Relaxed structures from a DFT study of a free-standing (101) film of 6 cation layers cut from tetragonal (P42/nmc) HfO2; indexed on a 3.6 × 3.6 × 5.2 Å cell, bare, doped with 2 N for O and 1 O vacancy per 45 Å² cell

They can include metastable forms, forms that only their symmetry keeps from distorting, and reference structures, such as a clean host or a free molecule. Many lattices were held, and may come from another functional. Learned potentials proposed many of the starting structures, and made any amorphous part.

A film (24 Hf, 2 N and 45 O atoms), relaxed in r2SCAN+rVV10:
71
Lattice="7.1306 0 0 3.5653 6.2695 0 0 0 30.7" pbc="T T F"
O 6.592 5.984 7.01
O 7.112 0.315 7.106
O 9.111 3.499 7.228
O 5.337 3.474 7.638
Hf 1.892 1.122 7.889
Hf 7.349 4.385 7.968
Hf 3.566 4.631 8.018
Hf 5.658 1.456 8.219
O 8.903 5.71 8.681
O 3.618 1.654 8.807
O 7.429 2.331 8.777
O 4.884 5.898 9.161
O 3.103 3.998 9.91
O 7.105 4.563 9.987
O 5.646 1.453 10.29
Hf 9.02 5.529 10.838
O 1.812 1.584 10.947
Hf 3.782 2.335 10.923
Hf 7.241 2.68 11.021
Hf 5.565 5.743 11.119
O 5.347 3.72 11.598
O 3.859 0.304 11.665
O 3.589 5.906 11.793
O 8.452 3.988 12.084
O 6.651 2.015 12.882
O 3.544 2.568 12.958
O 5.623 5.752 13.266
Hf 5.434 3.554 13.787
Hf 0.213 0.363 13.896
O 8.924 5.89 13.898
Hf 3.647 0.689 14.004
Hf 9.11 3.779 14.072
O 1.764 1.76 14.567
O 3.833 4.592 14.625
O 7.139 3.945 14.745
O 4.863 2.023 15.062
O 3.076 0.045 15.862
O 7.088 0.59 15.915
O 9.168 3.796 16.228
Hf 1.85 1.602 16.737
O 5.34 3.931 16.859
Hf 7.317 4.646 16.889
Hf 3.631 4.996 16.941
Hf 5.512 1.822 17.047
O 7.371 2.61 17.546
O 8.87 6.062 17.539
O 3.539 1.98 17.737
O 1.29 0.064 18.001
O 3.134 4.392 18.824
O 7.08 4.859 18.94
O 5.55 1.875 19.216
Hf 8.977 5.896 19.682
O 1.788 1.948 19.835
Hf 3.718 2.696 19.883
Hf 5.476 6.123 19.957
Hf 7.184 2.99 20.063
O 5.213 4.113 20.501
O 3.789 0.551 20.63
O 7.028 0.259 20.682
O 8.696 4.335 20.95
O 3.693 2.715 21.971
N 6.878 2.723 22.027
O 5.413 6.028 22.061
Hf 5.295 4.055 22.576
Hf 7.205 0.801 22.84
Hf 3.439 0.82 22.922
Hf 8.765 3.744 22.931
O 3.417 4.894 23.321
O 7.159 4.938 23.481
O 5.32 1.03 23.552
N 1.76 1.802 23.69

A film (24 Hf, 2 N and 45 O atoms), relaxed in r2SCAN+rVV10:
71
Lattice="7.1306 0 0 3.5653 6.2695 0 0 0 30.7" pbc="T T F"
O 4.128 6.011 7.02
O 3.604 0.343 7.115
O 8.736 3.527 7.237
O 5.38 3.501 7.646
Hf 1.694 1.15 7.899
Hf 3.367 4.413 7.977
Hf 7.15 4.659 8.026
Hf 5.057 1.484 8.228
O 8.944 5.737 8.688
O 7.097 1.681 8.816
O 3.287 2.359 8.786
O 5.835 5.926 9.172
O 7.614 4.025 9.918
O 3.611 4.592 9.996
O 5.069 1.48 10.298
Hf 8.825 5.557 10.846
Hf 6.933 2.362 10.929
O 1.773 1.611 10.955
Hf 3.474 2.707 11.032
Hf 5.152 5.77 11.131
O 5.368 3.745 11.607
O 6.855 0.332 11.677
O 7.128 5.93 11.805
O 9.395 4.017 12.092
O 4.064 2.039 12.891
O 7.171 2.599 12.965
O 5.092 5.78 13.276
Hf 5.281 3.58 13.796
Hf 3.372 0.39 13.916
O 8.924 5.914 13.915
Hf 7.066 0.722 14.007
Hf 8.729 3.805 14.077
O 1.818 1.788 14.576
O 6.88 4.618 14.637
O 3.574 3.965 14.751
O 5.845 2.046 15.068
O 0.515 0.074 15.862
O 3.621 0.621 15.933
O 8.681 3.82 16.235
Hf 1.733 1.631 16.751
O 5.366 3.958 16.867
Hf 3.391 4.686 16.865
Hf 7.084 5.012 16.975
Hf 5.209 1.849 17.064
O 8.965 6.087 17.541
O 3.337 2.649 17.612
O 7.168 2.005 17.711
O 2.302 0.092 18.015
O 7.584 4.413 18.862
O 3.626 4.913 18.903
O 5.156 1.877 19.24
Hf 8.875 5.92 19.693
O 1.817 1.983 19.845
Hf 3.524 3.064 19.949
Hf 6.983 2.718 19.977
Hf 5.251 6.161 19.97
O 5.408 4.149 20.494
O 6.939 0.581 20.617
O 3.695 0.208 20.727
O 9.275 4.37 20.97
O 3.924 2.637 21.897
N 7.048 2.814 22.023
O 5.292 6.08 22.081
Hf 5.403 4.096 22.581
Hf 3.506 0.805 22.854
Hf 7.278 0.932 22.887
Hf 8.88 3.799 22.942
O 3.539 4.807 23.405
O 7.214 4.994 23.44
O 5.38 1.025 23.545
N 1.881 1.868 23.68

A film (24 Hf, 2 N and 45 O atoms), relaxed in r2SCAN+rVV10:
71
Lattice="7.1306 0 0 3.5653 6.2695 0 0 0 30.4" pbc="T T F"
O 3.559 0.232 6.997
O 7.125 0.232 6.999
O 5.344 3.657 7.184
O 8.91 3.659 7.183
Hf 3.561 4.605 7.818
Hf 7.127 4.606 7.817
Hf 1.78 1.384 7.913
Hf 5.345 1.387 7.913
O 3.561 2.281 8.493
O 7.128 2.284 8.491
O 5.344 5.775 8.72
O 8.907 5.775 8.719
O 3.559 4.405 9.881
O 7.127 4.405 9.882
O 1.778 1.622 10.121
O 5.346 1.622 10.117
Hf 3.563 2.516 10.717
Hf 7.126 2.519 10.713
Hf 5.345 5.623 10.77
Hf 8.909 5.62 10.766
O 3.564 0.229 11.343
O 7.125 0.225 11.351
O 5.342 3.734 11.599
O 8.908 3.733 11.605
O 3.575 2.33 12.797
O 7.109 2.331 12.793
O 5.347 5.857 13.074
O 8.908 5.859 13.091
Hf 3.559 0.462 13.673
Hf 7.132 0.463 13.661
Hf 5.347 3.575 13.666
Hf 8.91 3.6 13.675
O 3.571 4.44 14.263
O 7.121 4.429 14.272
O 1.776 1.721 14.516
O 5.339 1.717 14.569
O 3.501 0.28 15.718
O 7.171 0.295 15.72
O 8.921 3.83 15.992
O 5.338 3.839 16.057
Hf 1.784 1.55 16.557
Hf 5.355 1.615 16.633
Hf 3.554 4.706 16.594
Hf 7.14 4.683 16.633
O 3.537 2.384 17.249
O 7.162 2.425 17.183
O 8.893 5.969 17.395
O 5.345 5.997 17.54
O 3.459 4.543 18.634
O 7.197 4.557 18.703
O 5.358 1.772 18.946
O 1.789 1.786 19.198
Hf 8.936 5.774 19.426
Hf 3.597 2.714 19.619
Hf 5.404 5.911 19.602
Hf 7.092 2.672 19.72
O 3.703 0.332 20.347
O 7.045 0.333 20.311
O 5.291 3.955 20.263
O 8.993 4.055 20.58
O 3.756 2.546 21.674
N 6.984 2.613 21.733
O 5.37 5.9 21.763
Hf 5.363 3.927 22.297
Hf 3.468 0.66 22.591
Hf 7.256 0.696 22.562
Hf 8.845 3.585 22.604
O 3.466 4.746 23.03
O 7.217 4.819 23.125
O 5.355 0.895 23.226
N 1.819 1.667 23.403

A film (24 Hf, 2 N and 45 O atoms), relaxed in r2SCAN+rVV10:
71
Lattice="7.1306 0 0 3.5653 6.2695 0 0 0 30.4" pbc="T T F"
O 3.565 0.225 7.016
O 7.135 0.226 7.012
O 5.348 3.648 7.2
O 8.911 3.653 7.197
Hf 3.564 4.599 7.833
Hf 7.131 4.598 7.832
Hf 1.778 1.375 7.927
Hf 5.343 1.383 7.931
O 3.561 2.279 8.506
O 7.13 2.275 8.51
O 5.345 5.766 8.736
O 8.916 5.768 8.735
O 3.565 4.398 9.899
O 7.132 4.399 9.895
O 1.783 1.611 10.136
O 5.344 1.616 10.131
Hf 3.562 2.511 10.729
Hf 7.13 2.511 10.73
Hf 5.347 5.615 10.785
Hf 8.912 5.61 10.782
O 3.567 0.218 11.366
O 7.126 0.222 11.361
O 5.351 3.724 11.614
O 8.911 3.724 11.62
O 3.571 2.324 12.808
O 7.127 2.324 12.812
O 5.345 5.848 13.086
O 8.914 5.842 13.105
Hf 3.562 0.454 13.676
Hf 7.131 0.455 13.677
Hf 5.346 3.568 13.678
Hf 8.911 3.583 13.698
O 3.575 4.422 14.289
O 7.118 4.428 14.285
O 1.786 1.7 14.54
O 5.347 1.706 14.562
O 3.54 0.283 15.733
O 7.162 0.28 15.731
O 8.91 3.817 16.002
O 5.348 3.807 16.069
Hf 1.781 1.523 16.585
Hf 5.344 1.587 16.63
Hf 3.558 4.683 16.622
Hf 7.134 4.685 16.622
O 3.53 2.39 17.238
O 7.161 2.383 17.241
O 8.916 5.94 17.404
O 5.352 5.965 17.528
O 3.483 4.529 18.688
O 7.223 4.522 18.684
O 5.344 1.759 18.894
O 1.782 1.783 19.183
Hf 8.91 5.749 19.43
Hf 7.079 2.649 19.624
Hf 3.613 2.652 19.626
Hf 5.34 5.862 19.658
O 3.699 0.384 20.28
O 6.992 0.387 20.28
O 5.35 3.856 20.251
O 8.916 4.064 20.628
O 3.714 2.566 21.684
O 6.984 2.566 21.684
N 5.346 5.871 21.74
Hf 5.348 3.977 22.319
Hf 3.41 0.639 22.537
Hf 7.284 0.641 22.539
Hf 8.913 3.618 22.644
O 5.347 0.781 23.089
O 3.486 4.71 23.142
O 7.21 4.711 23.14
N 1.783 1.692 23.388

A film (24 Hf, 2 N and 45 O atoms), relaxed in r2SCAN+rVV10:
71
Lattice="7.1306 0 0 3.5653 6.2695 0 0 0 30.6" pbc="T T F"
O 6.584 5.987 6.979
O 7.105 0.318 7.076
O 9.104 3.502 7.198
O 5.33 3.477 7.607
Hf 1.885 1.126 7.859
Hf 7.342 4.389 7.937
Hf 3.559 4.634 7.988
Hf 5.652 1.459 8.189
O 8.896 5.713 8.65
O 7.423 2.334 8.747
O 3.612 1.657 8.777
O 4.876 5.901 9.131
O 3.096 4.001 9.879
O 7.098 4.567 9.957
O 5.64 1.456 10.26
Hf 9.014 5.533 10.807
O 1.806 1.587 10.917
Hf 3.776 2.338 10.892
Hf 7.235 2.683 10.991
Hf 5.558 5.746 11.089
O 3.853 0.308 11.636
O 5.341 3.722 11.568
O 3.582 5.907 11.763
O 8.444 3.992 12.053
O 6.645 2.017 12.851
O 3.537 2.574 12.927
O 5.617 5.755 13.235
Hf 5.429 3.557 13.757
Hf 7.338 0.366 13.867
O 8.918 5.891 13.869
Hf 3.642 0.693 13.97
Hf 9.107 3.781 14.04
O 1.76 1.761 14.537
O 3.829 4.596 14.596
O 7.135 3.943 14.714
O 4.859 2.024 15.028
O 3.072 0.048 15.827
O 7.081 0.595 15.886
O 9.162 3.797 16.195
Hf 1.848 1.603 16.709
O 5.339 3.931 16.825
Hf 7.315 4.652 16.849
Hf 3.627 4.995 16.914
Hf 5.512 1.82 17.014
O 7.373 2.615 17.536
O 8.867 6.062 17.511
O 3.541 1.982 17.693
O 1.286 0.062 17.965
O 3.125 4.388 18.797
O 7.078 4.852 18.896
O 5.556 1.875 19.177
Hf 8.976 5.89 19.665
O 1.778 1.956 19.794
Hf 3.729 2.694 19.849
Hf 5.473 6.119 19.927
Hf 7.184 3.002 19.985
O 5.228 4.109 20.477
O 3.79 0.568 20.564
O 7.022 0.248 20.658
O 8.631 4.331 20.936
O 3.662 2.73 21.911
O 6.806 2.652 21.901
O 5.441 6.056 22.001
Hf 5.261 4.115 22.605
Hf 7.217 0.729 22.851
Hf 3.44 0.845 22.883
Hf 8.937 3.813 22.936
N 3.501 4.92 23.398
O 7.183 4.898 23.374
O 5.322 1.135 23.481
N 1.756 1.827 23.621

A film (24 Hf, 2 N and 45 O atoms), relaxed in r2SCAN+rVV10:
71
Lattice="7.1306 0 0 3.5653 6.2695 0 0 0 31.5" pbc="T T F"
O 4.121 1.803 6.983
O 7.265 1.059 7.391
O 9.411 4.268 7.431
O 5.589 4.051 7.786
Hf 2.381 2.157 7.886
Hf 3.994 5.473 8.108
O 2.409 0.141 8.26
Hf 5.619 2.039 8.274
Hf 7.462 4.922 8.355
O 5.351 0 8.956
O 7.743 3.014 9.006
O 3.668 2.625 9.338
O 4.064 5.631 10.073
O 7.076 5.052 10.425
O 5.853 1.956 10.51
Hf 9.224 6.113 11.002
O 1.809 1.698 11.155
Hf 7.449 3.103 11.169
Hf 3.709 2.678 11.341
O 9.357 4.14 11.37
Hf 5.513 6.011 11.534
O 4.03 0.709 12.038
O 5.205 3.937 12.039
O 7.108 0.23 12.414
O 7.462 3.322 13.189
O 3.373 2.752 13.576
O 5.757 5.881 13.616
Hf 5.5 3.766 14.102
O 8.772 5.647 14.235
Hf 3.738 0.83 14.299
Hf 7.11 0.34 14.423
O 5.641 1.801 14.478
Hf 8.907 3.685 14.624
O 1.494 1.585 15.114
O 3.903 4.692 15.157
O 6.935 4.146 15.543
O 3.738 0.972 16.292
O 6.788 0.45 16.683
O 2.054 3.539 16.7
Hf 1.745 1.443 17.184
O 5.034 3.327 17.372
Hf 3.564 4.785 17.423
Hf 6.938 4.303 17.545
O 5.468 5.753 17.603
Hf 5.182 1.361 17.722
O 8.491 5.519 18.207
O 7.317 2.384 18.282
O 3.193 1.808 18.609
O 3.565 4.916 19.432
O 5.453 1.212 19.783
O 6.663 4.414 19.807
Hf 8.758 5.393 20.309
O 1.313 1.016 20.49
Hf 6.962 2.475 20.534
Hf 3.22 1.948 20.594
O 8.884 3.431 20.777
Hf 5.043 5.318 20.877
O 4.819 3.16 21.218
O 3.612 0.05 21.423
O 10.09 5.842 21.802
O 6.971 2.639 22.583
O 3.072 2.152 22.753
N 5.246 5.139 22.918
Hf 4.884 3.068 23.265
Hf 3.181 0.107 23.621
Hf 8.616 2.983 23.809
Hf 10.566 6.089 23.759
O 5.206 1.089 23.962
O 3.295 4.103 24.338
O 7.676 4.719 24.311
N 1.408 1.059 24.517

A film (24 Hf, 2 N and 45 O atoms), relaxed in r2SCAN+rVV10:
71
Lattice="7.1306 0 0 3.5653 6.2695 0 0 0 30.2" pbc="T T F"
O 3.551 0.217 6.994
O 7.123 0.217 6.995
O 5.334 3.642 7.18
O 8.9 3.643 7.18
Hf 3.552 4.59 7.813
Hf 7.118 4.59 7.814
Hf 1.767 1.369 7.909
Hf 5.332 1.373 7.91
O 3.551 2.268 8.489
O 7.116 2.268 8.488
O 5.336 5.759 8.719
O 8.9 5.762 8.715
O 3.552 4.39 9.878
O 7.12 4.39 9.878
O 1.768 1.607 10.115
O 5.334 1.607 10.117
Hf 3.55 2.503 10.712
Hf 7.117 2.503 10.712
Hf 5.334 5.607 10.765
Hf 8.899 5.608 10.762
O 3.551 0.211 11.346
O 7.117 0.211 11.346
O 5.335 3.719 11.599
O 8.901 3.72 11.596
O 3.544 2.315 12.791
O 7.127 2.315 12.79
O 5.334 5.846 13.087
O 8.9 5.841 13.073
Hf 3.557 0.447 13.665
Hf 7.112 0.447 13.665
Hf 5.334 3.582 13.67
Hf 8.9 3.572 13.659
O 3.547 4.421 14.263
O 7.122 4.42 14.263
O 1.77 1.704 14.549
O 5.335 1.708 14.522
O 3.608 0.271 15.72
O 7.064 0.272 15.721
O 5.334 3.818 16
O 8.9 3.833 16.053
Hf 5.334 1.535 16.569
Hf 1.769 1.601 16.599
Hf 3.565 4.679 16.626
Hf 7.103 4.679 16.626
O 3.574 2.388 17.207
O 7.095 2.389 17.207
O 5.336 5.976 17.399
O 8.901 5.979 17.565
O 3.663 4.501 18.667
O 7.009 4.502 18.668
O 1.769 1.837 18.873
O 5.335 1.858 19.083
Hf 5.335 5.811 19.432
Hf 3.507 2.639 19.613
Hf 7.162 2.64 19.613
Hf 8.9 5.944 19.616
O 8.901 3.935 20.315
N 3.461 0.421 20.355
N 7.208 0.421 20.355
O 5.336 4.047 20.615
O 3.399 2.66 21.76
O 7.272 2.66 21.76
O 8.901 5.831 21.917
Hf 8.901 3.898 22.31
Hf 3.606 0.637 22.408
Hf 7.064 0.637 22.408
Hf 5.336 3.678 22.554
O 1.77 0.97 23.143
O 3.72 4.816 23.104
O 6.951 4.815 23.104
O 5.335 1.706 23.206

A film (24 Hf, 2 N and 45 O atoms), relaxed in r2SCAN+rVV10:
71
Lattice="7.1306 0 0 3.5653 6.2695 0 0 0 30.6" pbc="T T F"
O 7.665 5.964 7.022
O 7.138 0.301 7.115
O 5.137 3.48 7.237
O 8.915 3.456 7.652
Hf 5.229 1.107 7.899
Hf 6.9 4.368 7.979
Hf 3.554 4.616 8.028
Hf 1.46 1.439 8.23
O 5.348 5.693 8.687
O 3.502 1.633 8.818
O 6.82 2.316 8.789
O 9.374 5.885 9.175
O 4.022 3.98 9.918
O 7.146 4.55 9.997
O 1.471 1.434 10.299
Hf 5.23 5.513 10.847
Hf 3.336 2.318 10.927
O 5.308 1.568 10.962
Hf 7.009 2.665 11.035
Hf 8.687 5.728 11.131
O 8.904 3.703 11.602
O 3.258 0.29 11.68
O 3.533 5.884 11.809
O 5.805 3.977 12.096
O 7.607 1.994 12.891
O 3.576 2.561 12.962
O 8.625 5.733 13.275
Hf 8.819 3.541 13.791
Hf 6.906 0.347 13.918
O 5.331 5.873 13.929
Hf 3.475 0.681 14.003
Hf 5.128 3.76 14.082
O 5.356 1.742 14.569
O 3.282 4.582 14.633
O 7.11 3.918 14.753
O 2.264 2.01 15.065
O 4.062 0.034 15.861
O 7.148 0.592 15.941
O 5.074 3.759 16.228
Hf 5.266 1.576 16.763
Hf 6.916 4.64 16.847
O 8.902 3.91 16.869
Hf 1.597 1.804 17.042
Hf 3.486 4.972 16.993
O 5.394 6.047 17.495
O 6.866 2.611 17.611
O 3.574 1.957 17.755
O 5.831 0.045 18.041
O 4.051 4.35 18.823
O 7.145 4.863 18.891
O 1.536 1.789 19.187
Hf 5.33 5.908 19.67
O 5.402 1.927 19.914
Hf 3.405 2.626 19.902
Hf 7.119 3.039 19.918
Hf 8.77 6.069 20.018
N 8.995 4.02 20.528
N 3.338 0.532 20.715
O 0.159 0.197 20.783
O 5.614 4.295 20.945
O 7.328 2.667 22.011
O 3.543 2.758 22.078
O 8.91 5.971 22.198
Hf 8.984 3.961 22.509
Hf 3.637 0.742 22.772
Hf 7.112 0.701 22.771
Hf 5.423 3.753 22.844
O 3.808 4.935 23.365
O 7.001 4.905 23.4
O 1.808 1.117 23.501
O 5.429 1.78 23.578

A film (24 Hf, 2 N and 45 O atoms), relaxed in r2SCAN+rVV10:
71
Lattice="7.1306 0 0 3.5653 6.2695 0 0 0 30.4" pbc="T T F"
O 7.131 0.932 7.015
O 5.469 3.641 7.232
O 8.782 3.629 7.25
O 3.553 0.43 7.301
Hf 3.564 4.499 7.946
Hf 1.707 1.497 8
Hf 5.424 1.497 8.004
Hf 7.123 4.734 7.977
O 3.571 2.603 8.57
O 5.087 5.744 8.606
O 9.164 5.749 8.595
O 7.114 2.559 8.957
O 7.127 5.069 10.062
O 5.078 1.349 10.192
O 2.038 1.357 10.184
O 3.557 4.526 10.164
Hf 3.56 2.577 10.784
Hf 5.259 5.603 10.842
Hf 8.991 5.604 10.845
Hf 7.126 2.436 10.972
O 7.127 0.456 11.307
O 5.464 3.56 11.526
O 8.785 3.558 11.53
O 3.562 2.157 12.72
N 5.428 5.823 12.924
N 8.826 5.823 12.924
O 7.123 2.328 13.065
Hf 7.128 0.311 13.667
Hf 5.395 3.59 13.734
Hf 8.857 3.59 13.735
Hf 3.562 0.415 13.883
O 3.561 4.375 14.229
O 7.127 4.446 14.438
O 1.912 1.726 14.659
O 5.206 1.727 14.661
O 7.127 0.261 15.728
O 3.561 0.261 15.936
O 5.331 3.852 16.074
O 8.923 3.85 16.075
Hf 1.795 1.534 16.69
Hf 5.328 1.534 16.69
Hf 7.127 4.635 16.707
Hf 3.562 4.703 16.725
O 3.562 2.435 17.297
O 7.126 2.402 17.259
O 5.277 5.941 17.586
O 8.98 5.942 17.585
O 3.565 4.529 18.793
O 7.132 4.538 18.766
O 1.779 1.778 19.028
O 5.345 1.777 19.029
Hf 3.561 2.643 19.61
Hf 7.127 2.646 19.618
Hf 5.337 5.755 19.662
Hf 8.915 5.755 19.662
O 3.561 0.375 20.256
O 7.126 0.387 20.262
O 5.361 3.869 20.5
O 8.906 3.868 20.501
O 3.572 2.497 21.659
O 7.136 2.495 21.662
O 5.342 5.992 21.888
O 8.911 5.993 21.887
Hf 3.557 0.616 22.465
Hf 7.122 0.616 22.472
Hf 5.349 3.668 22.563
Hf 8.913 3.668 22.563
O 3.564 4.616 23.196
O 7.13 4.617 23.196
O 1.793 1.773 23.384
O 5.359 1.773 23.385

A film (24 Hf, 2 N and 45 O atoms), relaxed in r2SCAN+rVV10:
71
Lattice="7.1306 0 0 3.5653 6.2695 0 0 0 30.4" pbc="T T F"
O 7.115 1.033 7.017
O 3.57 0.477 7.317
O 5.457 3.697 7.267
O 8.776 3.715 7.271
Hf 1.673 1.568 8.041
Hf 5.421 1.568 8.025
Hf 3.558 4.536 7.964
Hf 7.112 4.805 7.982
O 3.547 2.641 8.585
O 5.069 5.82 8.609
O 9.189 5.823 8.634
O 7.117 2.605 9.002
O 7.124 5.141 10.052
O 2.016 1.426 10.228
O 5.075 1.409 10.216
O 3.557 4.561 10.156
Hf 3.56 2.628 10.823
Hf 9.002 5.66 10.796
Hf 5.266 5.638 10.851
Hf 7.133 2.474 11.043
O 7.139 0.465 11.346
O 5.447 3.594 11.544
O 8.76 3.69 11.595
O 3.427 2.165 12.735
O 8.797 6.102 12.807
N 5.509 5.859 12.905
O 7.105 2.34 13.1
Hf 7.254 0.296 13.711
Hf 8.972 3.45 13.817
Hf 5.438 3.694 13.812
Hf 3.592 0.443 13.931
N 3.543 4.49 14.238
O 7.282 4.551 14.378
O 1.87 1.607 14.674
O 5.139 1.761 14.678
O 7.12 0.349 15.785
O 3.536 0.261 15.984
O 5.427 3.892 16.02
O 8.932 3.72 16.112
Hf 3.595 4.702 16.628
Hf 5.367 1.505 16.696
Hf 7.208 4.629 16.728
Hf 1.814 1.515 16.77
O 3.625 2.442 17.284
O 7.121 2.402 17.327
O 8.978 5.883 17.536
O 5.244 5.902 17.6
O 3.537 4.504 18.783
O 7.153 4.53 18.773
O 5.355 1.697 19.041
O 1.815 1.764 18.992
Hf 3.593 2.631 19.592
Hf 7.141 2.614 19.614
Hf 5.352 5.707 19.663
Hf 8.942 5.717 19.651
O 7.164 0.37 20.249
O 3.561 0.332 20.264
O 5.372 3.818 20.468
O 8.891 3.82 20.502
O 3.589 2.467 21.645
O 7.112 2.455 21.664
O 5.348 5.919 21.892
O 8.939 5.957 21.856
Hf 3.58 0.572 22.442
Hf 7.149 0.576 22.464
Hf 5.352 3.617 22.553
Hf 8.923 3.63 22.557
O 3.565 4.567 23.199
O 7.149 4.579 23.182
O 1.791 1.723 23.353
O 5.339 1.722 23.383

A film (24 Hf, 2 N and 45 O atoms), relaxed in r2SCAN+rVV10:
71
Lattice="7.1306 0 0 3.5653 6.2695 0 0 0 30.6" pbc="T T F"
O 7.172 1.018 6.986
O 5.481 3.692 7.2
O 8.818 3.652 7.243
O 3.543 0.425 7.264
Hf 3.576 4.469 7.935
Hf 7.146 4.755 7.938
Hf 1.746 1.52 7.981
Hf 5.474 1.534 7.998
O 3.616 2.576 8.534
O 5.073 5.764 8.607
O 9.214 5.796 8.574
O 7.11 2.622 8.949
O 7.158 5.183 9.993
O 3.54 4.507 10.131
O 2.003 1.401 10.16
O 5.161 1.378 10.207
Hf 5.271 5.575 10.729
Hf 3.58 2.561 10.841
Hf 9.005 5.616 10.82
Hf 7.126 2.379 10.963
O 7.206 0.378 11.395
O 5.503 3.61 11.462
O 8.692 3.629 11.548
N 3.485 2.115 12.754
O 5.581 5.778 12.821
O 8.751 6.118 12.77
O 7.012 2.268 13.044
Hf 7.276 0.277 13.685
Hf 1.846 3.215 13.707
Hf 5.355 3.522 13.72
O 3.531 4.477 13.683
Hf 3.568 0.431 13.954
O 7.285 4.434 14.341
N 1.71 1.359 14.661
O 5.041 1.819 14.809
O 10.185 6.174 15.605
O 5.284 4.279 15.791
O 9.163 3.655 15.933
O 3.558 0.198 16.116
Hf 7.276 4.419 16.49
Hf 5.43 1.214 16.712
Hf 1.968 1.584 16.69
O 7.119 2.337 16.778
Hf 3.627 4.648 16.879
O 3.829 2.49 17.343
O 8.881 5.59 17.694
O 4.841 6.192 17.731
O 6.618 4.226 18.51
O 1.798 2.314 18.844
O 5.615 1.624 18.957
O 3.551 4.493 19.058
Hf 3.757 2.465 19.51
Hf 5.444 5.535 19.598
O 3.58 0.355 19.677
Hf 9.114 5.867 19.725
Hf 7.217 2.691 19.764
O 7.411 0.496 20.332
O 5.316 3.647 20.633
O 8.415 4.212 20.715
O 3.088 2.316 21.467
O 5.382 0.283 21.824
O 5.631 5.882 21.846
O 7.103 2.5 21.939
Hf 0.296 0.489 22.401
Hf 8.891 3.577 22.607
Hf 3.656 0.82 22.742
Hf 5.55 3.825 22.651
O 3.535 4.736 22.977
O 7.31 4.711 23.398
O 1.747 1.628 23.52
O 4.792 2.228 23.614

A film (24 Hf, 2 N and 45 O atoms), relaxed in r2SCAN+rVV10:
71
Lattice="7.1306 0 0 3.5653 6.2695 0 0 0 30.9" pbc="T T F"
O 10.139 6.039 7.014
O 3.534 0.367 7.108
O 5.529 3.551 7.227
O 8.883 3.529 7.647
Hf 5.437 1.173 7.89
Hf 3.77 4.44 7.97
Hf 7.11 4.681 8.027
Hf 2.079 1.506 8.218
O 5.319 5.764 8.677
O 7.168 1.712 8.809
O 3.846 2.387 8.773
O 8.428 5.95 9.168
O 6.625 4.05 9.915
O 3.537 4.622 9.991
O 2.075 1.489 10.285
Hf 5.43 5.578 10.849
O 5.358 1.641 10.942
Hf 7.335 2.378 10.906
Hf 3.659 2.733 11.015
Hf 9.122 5.808 11.123
O 8.87 3.773 11.528
O 0.274 0.367 11.654
O 7.135 5.96 11.82
O 4.851 4.039 12.106
O 3.037 2.089 12.865
O 7.122 2.628 12.967
O 9.193 5.75 13.262
Hf 8.968 3.641 13.712
Hf 3.716 0.375 13.885
O 5.29 5.933 13.966
Hf 7.155 0.824 14.056
Hf 5.468 3.736 14.098
N 5.23 1.674 14.562
O 7.323 4.578 14.663
O 3.484 4.149 14.808
O 1.454 2.209 15.076
O 3.385 0.491 16.055
O 7.1 0.557 16.115
O 5.512 3.581 16.241
Hf 5.136 1.45 16.646
Hf 3.625 4.638 16.821
O 8.897 5.347 16.868
Hf 1.724 1.487 16.975
Hf 7.013 4.771 16.97
N 3.449 2.646 17.545
O 5.216 5.71 17.583
O 7.582 2.961 17.772
O 5.834 1.106 18.652
O 7.177 5.41 18.996
O 3.367 4.895 19.09
O 1.795 1.381 19.235
Hf 3.371 2.827 19.583
Hf 7.046 2.378 19.733
O 5.348 3.555 19.757
Hf 5.233 5.639 19.775
Hf 8.863 5.832 19.982
O 8.713 3.685 20.425
O 4.123 1.201 20.651
O 7.163 0.475 20.824
O 5.962 5.541 21.716
O 6.814 2.775 21.818
O 3.503 3.125 22.196
O 8.771 5.72 22.157
Hf 3.596 1.017 22.543
Hf 8.542 3.631 22.556
Hf 6.918 0.69 22.845
Hf 5.376 3.973 22.995
O 1.669 1.613 23.151
O 5.243 1.692 23.579
O 4.058 5.328 23.706
O 7.142 4.224 23.886
